Relaxed structures from a DFT study of Mo(C6H6)2 adsorbed on amorphous Si2N2O with 1.7 NH2, 3.4 OH and 3.4 NH per nm²

They can include metastable forms and reference structures, such as a clean host or a free molecule. Learned potentials proposed many of the starting structures, and made any amorphous part.

A slab (C12H36MoN38O18Si35), relaxed in r2SCAN+rVV10 with the first 43 atoms held:
140
Lattice="10.922 0 0 0.0679 10.7905 0 0 0 33" pbc="T T F"
H 0.708 9.594 5
H 10.115 7.177 5.79
N 0.896 10.101 5.853
H 7.609 5.787 5.981
H 4.85 7.588 6.139
H 3.106 3.447 6.18
H 0.412 4.178 6.151
H 6.426 8.573 6.28
H 3.903 5.499 6.486
H 7.761 3.693 6.649
O 9.733 1.228 6.785
H 4.053 0.94 6.923
N 7.094 8.241 6.956
Si 10.594 10.637 6.956
N 2.712 3.195 7.079
Si 4.576 6.609 7.206
Si 7.427 6.565 7.23
Si 10.137 7.73 7.165
N 9.49 9.339 7.226
N 7.232 0.273 7.261
Si 1.631 9.395 7.302
H 3.095 9.39 7.338
N 7.762 3.068 7.436
Si 1.142 3.917 7.402
H 6.286 0.528 7.525
Si 8.35 1.5 7.583
N 0.922 7.84 7.628
Si 3.59 1.934 7.909
Si 7.85 9.495 7.861
N 6.018 6.035 8.082
N 8.939 6.819 8.06
N 0.775 10.541 8.269
N 3.588 7.161 8.469
O 0.424 2.97 8.571
N 1.164 5.246 8.554
Si 1.85 6.815 8.665
O 4.874 2.335 8.835
O 2.588 1.441 9.069
Si 8.107 3.356 9.133
N 8.503 1.684 9.304
N 9.365 4.446 9.44
Si 9.002 6.091 9.548
Si 0.161 4.258 9.594
Si 1.456 0.443 9.606
N 7.652 9.662 9.616
Si 6.164 5.469 9.732
N 6.686 3.829 9.955
Si 3.835 7.182 10.184
Si 7.765 0.541 10.262
Si 5.567 2.565 10.291
O 10.338 6.606 10.29
N 2.104 7.259 10.347
O 2.45 10.042 10.272
N 7.524 6.314 10.391
O 4.8 5.9 10.503
N 0.423 1.044 10.875
N 6.268 1.113 10.989
O 4.39 8.392 11.122
Si 1.805 8.785 11.063
N 0.135 9.11 11.063
O 4.582 3.364 11.282
N 0.429 4.021 11.317
Si 7.96 9.215 11.329
Si 10.43 7.642 11.548
N 8.798 10.733 11.543
Si 10.467 10.614 11.675
Si 0.824 2.416 11.86
Si 8.013 6.422 12.032
N 8.833 7.922 11.973
N 2.443 2.214 12.316
N 6.645 9.337 12.441
Si 5.929 0.184 12.481
Si 3.667 3.365 12.585
Si 3.984 8.975 12.645
Si 10.752 5.074 12.701
N 8.995 5.154 12.731
N 0.369 6.745 12.703
N 2.306 8.687 12.715
N 4.312 10.679 12.784
O 3.171 4.814 13.087
O 10.88 2.15 13.247
N 6.91 6.463 13.316
O 10.746 10.467 13.299
Si 3.236 1.13 13.425
O 6.589 1.016 13.74
Si 6.439 8.096 13.725
O 6.748 3.741 13.799
Si 1.379 7.675 13.777
N 4.357 2.426 13.871
N 4.76 8.155 13.907
Si 7.731 5.033 13.963
N 0.613 4.568 14.142
Si 0.319 0.889 14.224
H 4.229 7.39 14.318
Si 6.006 2.405 14.368
Si 2.248 5.008 14.45
N 1.999 0.735 14.542
H 0.316 3.7 14.557
H 10.799 9.093 14.551
N 2.366 6.673 14.765
O 0.522 8.474 14.918
O 7.258 8.543 15.071
H 2.217 0.141 15.336
H 3.348 3.372 15.429
H 9.513 0.859 15.619
O 10.469 0.968 15.646
N 8.258 5.071 15.566
H 3.386 9.172 15.634
O 2.832 4.149 15.702
H 2.329 6.937 15.744
H 9.06 5.633 15.81
H 6.731 8.514 15.884
H 5.599 10.213 16.014
N 6.299 2.397 16.054
H 8.21 4.225 16.115
H 5.304 5.961 16.222
H 5.95 1.614 16.589
H 6.079 3.252 16.55
C 3.645 9.502 16.631
C 4.926 10.068 16.853
H 7.35 6.974 17.226
C 5.309 6.249 17.269
H 1.761 8.9 17.52
H 3.293 5.546 17.633
C 2.741 9.325 17.706
C 6.467 6.836 17.837
C 4.162 6.023 18.067
Mo 4.692 8.253 18.228
C 5.312 10.443 18.166
H 6.233 0.058 18.351
C 3.128 9.704 19.014
C 6.475 7.21 19.202
C 4.411 10.261 19.245
C 4.176 6.391 19.434
H 7.357 7.668 19.632
H 2.45 9.552 19.845
H 3.294 6.231 20.044
C 5.328 6.987 20.002
H 4.71 10.533 20.25
H 5.33 7.279 21.046

A slab (C12H36MoN38O18Si35), relaxed in r2SCAN+rVV10 with the first 43 atoms held:
140
Lattice="10.922 0 0 0.0679 10.7905 0 0 0 33" pbc="T T F"
H 0.708 9.594 5
H 10.115 7.177 5.79
N 0.896 10.101 5.853
H 7.609 5.787 5.981
H 4.85 7.588 6.139
H 3.106 3.447 6.18
H 0.412 4.178 6.151
H 6.426 8.573 6.28
H 3.903 5.499 6.486
H 7.761 3.693 6.649
O 9.733 1.228 6.785
H 4.053 0.94 6.923
N 7.094 8.241 6.956
Si 10.594 10.637 6.956
N 2.712 3.195 7.079
Si 4.576 6.609 7.206
Si 7.427 6.565 7.23
Si 10.137 7.73 7.165
N 9.49 9.339 7.226
N 7.232 0.273 7.261
Si 1.631 9.395 7.302
H 3.095 9.39 7.338
N 7.762 3.068 7.436
Si 1.142 3.917 7.402
H 6.286 0.528 7.525
Si 8.35 1.5 7.583
N 0.922 7.84 7.628
Si 3.59 1.934 7.909
Si 7.85 9.495 7.861
N 6.018 6.035 8.082
N 8.939 6.819 8.06
N 0.775 10.541 8.269
N 3.588 7.161 8.469
O 0.424 2.97 8.571
N 1.164 5.246 8.554
Si 1.85 6.815 8.665
O 4.874 2.335 8.835
O 2.588 1.441 9.069
Si 8.107 3.356 9.133
N 8.503 1.684 9.304
N 9.365 4.446 9.44
Si 9.002 6.091 9.548
Si 0.161 4.258 9.594
Si 1.458 0.439 9.608
N 7.657 9.659 9.612
Si 6.164 5.469 9.731
N 6.687 3.83 9.955
Si 3.832 7.177 10.188
Si 7.765 0.539 10.26
Si 5.566 2.566 10.29
O 10.334 6.615 10.289
N 2.102 7.259 10.347
O 2.449 10.037 10.277
N 7.524 6.314 10.393
O 4.798 5.894 10.501
N 0.424 1.039 10.877
N 6.264 1.109 10.975
O 4.384 8.376 11.14
Si 1.811 8.781 11.077
N 0.14 9.109 11.096
O 4.587 3.362 11.291
N 0.429 4.02 11.313
Si 7.96 9.208 11.319
N 8.798 10.726 11.54
Si 10.431 7.635 11.559
Si 10.465 10.618 11.685
Si 0.828 2.417 11.853
Si 8.012 6.412 12.036
N 8.832 7.918 11.989
N 2.444 2.211 12.313
N 6.63 9.331 12.41
Si 5.92 0.179 12.463
Si 3.668 3.362 12.592
N 8.99 5.145 12.74
Si 10.748 5.06 12.703
N 0.375 6.724 12.697
N 2.312 8.672 12.73
Si 3.989 8.967 12.665
N 4.306 10.675 12.778
O 3.164 4.806 13.1
O 10.87 2.166 13.232
N 6.906 6.455 13.316
O 10.725 10.498 13.322
Si 3.232 1.126 13.426
O 6.594 1.01 13.713
Si 6.454 8.099 13.709
O 6.731 3.735 13.823
Si 1.374 7.655 13.782
N 4.355 2.417 13.875
N 4.787 8.18 13.941
Si 7.721 5.022 13.973
N 0.605 4.559 14.146
Si 0.315 0.93 14.233
Si 6.003 2.381 14.372
H 4.271 7.42 14.377
H 10.909 9.206 14.406
N 1.99 0.743 14.543
Si 2.237 4.996 14.464
H 0.29 3.714 14.592
N 2.342 6.661 14.785
O 0.457 8.482 14.855
H 8.236 8.546 14.98
O 7.277 8.572 15.046
H 2.211 0.184 15.361
H 3.326 3.349 15.437
H 9.512 1.043 15.641
N 8.26 5.06 15.569
H 3.257 9.105 15.611
O 10.474 1.039 15.656
O 2.809 4.124 15.71
H 9.079 5.583 15.837
H 2.381 6.943 15.761
N 6.303 2.309 16.053
H 8.089 4.274 16.177
H 5.51 9.951 16.194
H 4.808 5.863 16.321
H 6.045 1.453 16.527
H 5.991 3.094 16.613
C 3.445 9.432 16.625
C 4.734 9.929 16.952
H 6.868 6.994 17.157
H 1.457 8.941 17.343
C 4.877 6.166 17.36
C 2.436 9.319 17.615
C 6.052 6.793 17.839
H 2.9 5.431 17.862
C 3.785 5.93 18.234
Mo 4.298 8.174 18.313
C 5.008 10.321 18.288
H 5.997 10.674 18.561
C 2.721 9.698 18.949
C 6.138 7.18 19.199
C 4.003 10.205 19.282
C 3.872 6.324 19.591
H 7.03 7.674 19.565
H 1.962 9.601 19.715
C 5.048 6.947 20.075
H 3.036 6.152 20.259
H 4.223 10.483 20.306
H 5.112 7.254 21.112

A slab (C12H36MoN38O18Si35), relaxed in r2SCAN+rVV10 with the first 43 atoms held:
140
Lattice="10.922 0 0 0.0679 10.7905 0 0 0 33" pbc="T T F"
H 0.708 9.594 5
H 10.115 7.177 5.79
N 0.896 10.101 5.853
H 7.609 5.787 5.981
H 4.85 7.588 6.139
H 3.106 3.447 6.18
H 0.412 4.178 6.151
H 6.426 8.573 6.28
H 3.903 5.499 6.486
H 7.761 3.693 6.649
O 9.733 1.228 6.785
H 4.053 0.94 6.923
N 7.094 8.241 6.956
Si 10.594 10.637 6.956
N 2.712 3.195 7.079
Si 4.576 6.609 7.206
Si 7.427 6.565 7.23
Si 10.137 7.73 7.165
N 9.49 9.339 7.226
N 7.232 0.273 7.261
Si 1.631 9.395 7.302
H 3.095 9.39 7.338
N 7.762 3.068 7.436
Si 1.142 3.917 7.402
H 6.286 0.528 7.525
Si 8.35 1.5 7.583
N 0.922 7.84 7.628
Si 3.59 1.934 7.909
Si 7.85 9.495 7.861
N 6.018 6.035 8.082
N 8.939 6.819 8.06
N 0.775 10.541 8.269
N 3.588 7.161 8.469
O 0.424 2.97 8.571
N 1.164 5.246 8.554
Si 1.85 6.815 8.665
O 4.874 2.335 8.835
O 2.588 1.441 9.069
Si 8.107 3.356 9.133
N 8.503 1.684 9.304
N 9.365 4.446 9.44
Si 9.002 6.091 9.548
Si 0.161 4.258 9.594
Si 1.454 0.445 9.605
N 7.651 9.662 9.618
Si 6.164 5.47 9.732
N 6.686 3.83 9.955
Si 3.835 7.184 10.183
Si 7.764 0.541 10.262
Si 5.567 2.565 10.291
O 10.339 6.605 10.29
N 2.103 7.26 10.345
O 2.449 10.043 10.269
N 7.524 6.314 10.393
O 4.8 5.903 10.504
N 0.422 1.045 10.876
N 6.269 1.114 10.99
O 4.389 8.401 11.111
Si 1.8 8.787 11.057
N 0.13 9.111 11.056
O 4.585 3.365 11.284
N 0.427 4.02 11.318
Si 7.959 9.216 11.332
Si 10.429 7.643 11.546
N 8.797 10.735 11.544
Si 10.466 10.614 11.674
Si 0.826 2.415 11.862
Si 8.012 6.424 12.034
N 8.834 7.923 11.973
N 2.445 2.212 12.316
Si 5.933 0.187 12.486
N 6.648 9.339 12.451
Si 3.667 3.366 12.584
Si 3.977 8.978 12.633
Si 10.749 5.076 12.702
N 8.993 5.156 12.735
N 0.369 6.747 12.701
N 2.3 8.693 12.707
N 4.316 10.679 12.783
O 3.167 4.814 13.084
O 10.89 2.146 13.255
N 6.912 6.47 13.321
O 10.745 10.465 13.297
Si 3.24 1.13 13.423
O 6.59 1.023 13.742
Si 6.424 8.098 13.728
O 6.752 3.746 13.81
Si 1.38 7.679 13.773
N 4.358 2.429 13.871
N 4.743 8.14 13.885
Si 7.728 5.042 13.969
N 0.611 4.571 14.142
Si 0.328 0.881 14.226
H 4.202 7.382 14.298
Si 6.006 2.41 14.375
Si 2.245 5.01 14.448
N 2.009 0.716 14.539
H 10.802 9.098 14.541
H 0.317 3.7 14.555
N 2.365 6.675 14.759
O 0.522 8.478 14.913
O 7.197 8.565 15.095
H 2.232 0.117 15.326
H 3.36 3.38 15.421
H 9.527 0.851 15.627
N 8.244 5.103 15.578
H 4.428 9.621 15.606
O 10.484 0.955 15.651
O 2.827 4.146 15.696
H 2.361 6.955 15.734
H 9.034 5.685 15.813
H 6.69 8.429 15.91
N 6.29 2.411 16.06
H 8.235 4.251 16.12
H 5.308 5.989 16.263
H 6.089 3.275 16.549
H 5.937 1.636 16.606
C 4.344 9.79 16.674
H 2.247 9.2 16.783
H 6.427 10.365 16.901
C 5.267 6.242 17.318
C 3.12 9.528 17.341
H 7.349 6.833 17.423
C 5.485 10.197 17.413
H 3.192 5.659 17.542
C 4.061 6.067 18.04
C 6.425 6.726 17.977
Mo 4.741 8.248 18.326
C 3.034 9.694 18.746
C 5.398 10.363 18.819
H 2.103 9.488 19.259
C 4.012 6.383 19.418
C 6.374 7.042 19.356
H 6.27 10.663 19.389
C 4.169 10.116 19.481
H 7.255 7.423 19.857
H 3.086 6.26 19.967
C 5.166 6.874 20.077
H 4.104 10.225 20.557
H 5.123 7.126 21.13

A slab (C12H36MoN38O18Si35), relaxed in r2SCAN+rVV10 with the first 43 atoms held:
140
Lattice="10.922 0 0 0.0679 10.7905 0 0 0 33" pbc="T T F"
H 0.708 9.594 5
H 10.115 7.177 5.79
N 0.896 10.101 5.853
H 7.609 5.787 5.981
H 4.85 7.588 6.139
H 3.106 3.447 6.18
H 0.412 4.178 6.151
H 6.426 8.573 6.28
H 3.903 5.499 6.486
H 7.761 3.693 6.649
O 9.733 1.228 6.785
H 4.053 0.94 6.923
N 7.094 8.241 6.956
Si 10.594 10.637 6.956
N 2.712 3.195 7.079
Si 4.576 6.609 7.206
Si 7.427 6.565 7.23
Si 10.137 7.73 7.165
N 9.49 9.339 7.226
N 7.232 0.273 7.261
Si 1.631 9.395 7.302
H 3.095 9.39 7.338
N 7.762 3.068 7.436
Si 1.142 3.917 7.402
H 6.286 0.528 7.525
Si 8.35 1.5 7.583
N 0.922 7.84 7.628
Si 3.59 1.934 7.909
Si 7.85 9.495 7.861
N 6.018 6.035 8.082
N 8.939 6.819 8.06
N 0.775 10.541 8.269
N 3.588 7.161 8.469
O 0.424 2.97 8.571
N 1.164 5.246 8.554
Si 1.85 6.815 8.665
O 4.874 2.335 8.835
O 2.588 1.441 9.069
Si 8.107 3.356 9.133
N 8.503 1.684 9.304
N 9.365 4.446 9.44
Si 9.002 6.091 9.548
Si 0.161 4.258 9.594
Si 1.457 0.442 9.607
N 7.654 9.658 9.613
Si 6.164 5.468 9.731
N 6.686 3.829 9.954
Si 3.832 7.177 10.185
Si 7.766 0.536 10.256
Si 5.567 2.565 10.29
O 10.337 6.608 10.289
N 2.101 7.256 10.346
O 2.45 10.037 10.267
N 7.525 6.311 10.393
O 4.798 5.895 10.501
N 0.433 1.043 10.885
N 6.265 1.106 10.97
O 4.384 8.384 11.128
Si 1.802 8.783 11.061
N 0.132 9.111 11.068
O 4.595 3.358 11.299
N 0.425 4.023 11.32
Si 7.958 9.21 11.324
Si 10.428 7.641 11.55
N 8.796 10.73 11.538
Si 10.465 10.616 11.681
Si 0.834 2.421 11.865
Si 8.014 6.418 12.035
N 8.831 7.92 11.976
N 2.451 2.23 12.337
N 6.63 9.328 12.419
Si 5.923 0.174 12.452
Si 3.685 3.37 12.607
Si 3.974 8.979 12.644
Si 10.747 5.074 12.714
N 0.367 6.743 12.702
N 2.301 8.685 12.713
N 8.987 5.156 12.759
N 4.309 10.683 12.767
O 3.194 4.822 13.11
O 10.894 2.153 13.254
N 6.893 6.468 13.303
O 10.726 10.474 13.309
Si 3.242 1.129 13.426
O 6.602 0.993 13.706
Si 6.427 8.094 13.715
O 6.766 3.722 13.796
Si 1.371 7.678 13.777
N 4.373 2.418 13.891
N 4.751 8.182 13.922
Si 7.695 5.051 13.979
N 0.625 4.567 14.146
Si 0.328 0.889 14.226
H 4.213 7.419 14.328
Si 6.036 2.376 14.359
N 2.008 0.687 14.53
Si 2.256 5.016 14.465
H 10.775 9.088 14.532
H 0.332 3.7 14.566
N 2.357 6.685 14.778
O 0.503 8.478 14.906
O 7.27 8.472 15.065
H 2.275 10.782 15.243
H 3.374 3.396 15.428
O 10.486 1.013 15.65
H 9.526 1.072 15.606
N 8.114 5.159 15.614
H 4.629 10.194 15.642
O 2.839 4.154 15.716
H 6.818 9.023 15.72
H 2.222 6.933 15.753
H 8.748 5.889 15.906
N 6.398 2.291 16.024
H 8.274 4.302 16.123
H 6.204 1.431 16.53
H 4.627 7.87 16.526
H 6.159 3.085 16.601
C 4.388 10.022 16.687
H 8.304 10.476 16.753
H 3.993 1.327 17.167
C 4.379 8.693 17.183
C 4.007 0.312 17.549
H 8.081 8.109 17.479
C 7.95 10.256 17.754
C 7.835 8.906 18.169
H 7.652 1.545 18.328
C 4.058 8.448 18.54
Mo 5.799 9.907 18.493
C 7.551 0.515 18.645
C 3.695 0.066 18.907
H 4.065 7.434 18.922
C 3.753 9.53 19.402
C 7.385 8.609 19.477
H 3.463 0.893 19.566
H 7.281 7.577 19.79
C 7.099 0.215 19.953
H 3.528 9.342 20.445
C 7.053 9.657 20.37
H 6.837 1.016 20.633
H 6.693 9.426 21.366
